Relaxed structures from a DFT study of the reaction HI* → H* + I* on Si-terminated tetragonal MoSi2(112) precovered with 14.5 O per nm²

They can include metastable forms and reference structures, such as a clean host or a free molecule. Learned potentials proposed many of the starting structures, and made any amorphous part.

A slab (Mo24O18Si60), relaxed in rev-vdW-DF2 with the first 48 atoms held:
102
Lattice="12.8556 0 0 -3.222 9.6417 0 0 0 25" pbc="T T F"
Si 3.178 3.18 6
Si 9.606 3.18 6
Si -0.039 6.394 6
Si 6.389 6.394 6
Si 3.172 9.608 6
Si 9.6 9.608 6
Si 5.609 2.397 6.673
Si 12.036 2.397 6.673
Si 2.392 5.611 6.673
Si 8.82 5.611 6.673
Si -0.825 8.825 6.673
Si 5.603 8.825 6.673
Mo 1.581 1.583 7.321
Mo 8.009 1.583 7.321
Mo 4.793 4.797 7.321
Mo 11.22 4.797 7.321
Mo 1.576 8.011 7.321
Mo 8.004 8.011 7.321
Si 3.982 0.769 7.968
Si 10.41 0.769 7.968
Si 0.765 3.983 7.968
Si 7.193 3.983 7.968
Si 3.977 7.197 7.968
Si 10.404 7.197 7.968
Si 3.196 3.199 8.641
Si 9.624 3.199 8.641
Si -0.02 6.413 8.641
Si 6.407 6.413 8.641
Si 3.191 9.627 8.641
Si 9.619 9.627 8.641
Mo 5.597 2.385 9.289
Mo 12.024 2.385 9.289
Mo 2.38 5.599 9.289
Mo 8.808 5.599 9.289
Mo -0.836 8.813 9.289
Mo 5.591 8.813 9.289
Si 1.57 1.571 9.937
Si 7.997 1.571 9.937
Si 4.781 4.785 9.937
Si 11.209 4.785 9.937
Si 1.564 7.999 9.937
Si 7.992 7.999 9.937
Si 4 0.787 10.609
Si 10.428 0.787 10.609
Si 0.784 4.001 10.609
Si 7.212 4.001 10.609
Si 3.995 7.215 10.609
Si 10.423 7.215 10.609
Mo 3.182 3.195 11.184
Mo 9.622 3.209 11.199
Mo -0.014 6.422 11.211
Mo 6.427 6.4 11.197
Mo 9.615 9.639 11.176
Mo 3.163 9.613 11.251
Si -0.909 8.82 11.898
Si 5.546 2.345 12.033
Si 2.392 5.561 11.99
Si 8.844 5.599 12.041
Si 5.645 8.751 12.006
Si 12.011 2.364 12.091
Si 1.634 1.67 12.505
Si 8.106 1.687 12.482
Si 4.915 4.802 12.466
Si -1.567 4.925 12.522
Si 8.08 8.155 12.468
Si 1.802 7.876 12.689
Mo 0.745 4.021 13.115
Mo 3.913 0.692 13.168
Mo 10.431 0.803 13.207
Mo 7.247 3.938 13.164
Mo 4.109 7.057 13.176
Mo 10.399 7.32 13.196
O 1.069 8.407 14.154
Si 4.459 9.054 14.389
Si -0.675 8.711 14.455
Si 3.684 2.608 14.581
O 2.649 3.906 14.733
Si 8.126 5.638 14.692
O -2.395 9.017 14.733
O 10.422 2.649 14.843
O 8.08 7.288 14.755
O 6.685 0.605 14.923
O -0.956 7.049 14.905
O 6.08 9.431 14.935
Si 12.323 0.373 15.043
Si 6.644 2.281 15.016
Si -0.765 3.165 14.991
Si 0.012 5.611 15
Si 2.88 5.64 15.023
Si 8.94 3.39 15.084
O 6.551 5.183 15.054
Si 5.28 6.308 15.335
O 5.069 2.673 15.504
O -0.075 1.823 15.707
O 9.2 4.943 15.727
O 1.437 6.049 15.731
Si 7.127 8.354 15.7
O -0.788 4.513 15.986
O 7.904 2.564 16.099
O 4.069 5.595 16.204
O 8.294 9.258 16.349
O 6.107 7.326 16.428
